Relaxed point defects in C3S2 (Cmce)

Each is one defect in a periodic cell, named by the atoms that it adds and removes. Nearby atoms may have rearranged, and its site needn't be the most stable one. Unless it was free, the lattice is the bulk crystal's, which may come from another functional.

S in place of one C atom (C35S25, charge -1, atomic moments summing to 0.6 μB), loosely relaxed in r2SCAN+rVV10:
60
Lattice="9.197 -2.5713 0 0 10.2853 0 3.0657 -2.5713 12.9988" pbc="T T T"
C 9.176 2.558 0.016
C 6.119 5.177 0.039
S 8.931 7.406 0.03
C 2.523 2.487 0.36
C 0.545 1.067 0.711
C 5.976 0.894 0.804
C 3.078 8.435 0.943
C 9.177 3.411 0.962
C 6.091 6.026 0.991
C 2.833 3.428 1.134
S 5.943 1.968 1.917
S 3.057 -0.808 2.092
S 9.147 -0.77 2.08
S 9.155 4.45 2.112
S 3.271 4.609 2.097
S 6.127 7.08 2.125
S 3.009 1.955 4.261
S 6.202 -0.532 4.399
S 9.318 1.898 4.385
S 9.244 7.051 4.434
S 6.168 4.419 4.513
S 3.223 7.107 4.535
C 3.054 0.941 5.431
C 6.213 -1.59 5.534
C 9.254 0.871 5.537
C 9.25 5.972 5.548
C 6.139 3.366 5.649
C 3.17 6.027 5.644
C 3.073 0.091 6.384
C 6.231 -2.466 6.457
C 9.217 0.003 6.473
C 3.124 5.131 6.549
C 9.243 5.077 6.457
C 6.108 2.49 6.576
C 3.058 -0.782 7.311
C 9.219 -0.859 7.408
C 9.216 4.201 7.381
C 6.258 6.959 7.399
C 6.093 1.601 7.489
C 3.076 4.236 7.454
S 3.047 -1.853 8.437
S 9.185 3.149 8.52
S 9.23 -1.907 8.554
S 6.075 0.523 8.604
S 3.012 3.162 8.568
S 6.273 5.939 8.562
S 3.463 5.896 10.608
S 2.954 0.7 10.89
S 6.193 3.116 10.903
S 9.229 5.749 10.867
S 9.233 0.677 10.974
S 5.128 -2.068 11.549
C 3.796 7.119 11.657
C 9.124 -3.454 11.976
C 6.163 4.156 12.05
C 3.008 1.716 12.061
C 9.202 1.734 12.11
C 9.059 -2.563 12.884
C 4.788 -1.114 12.983
C 6.154 5.012 12.995
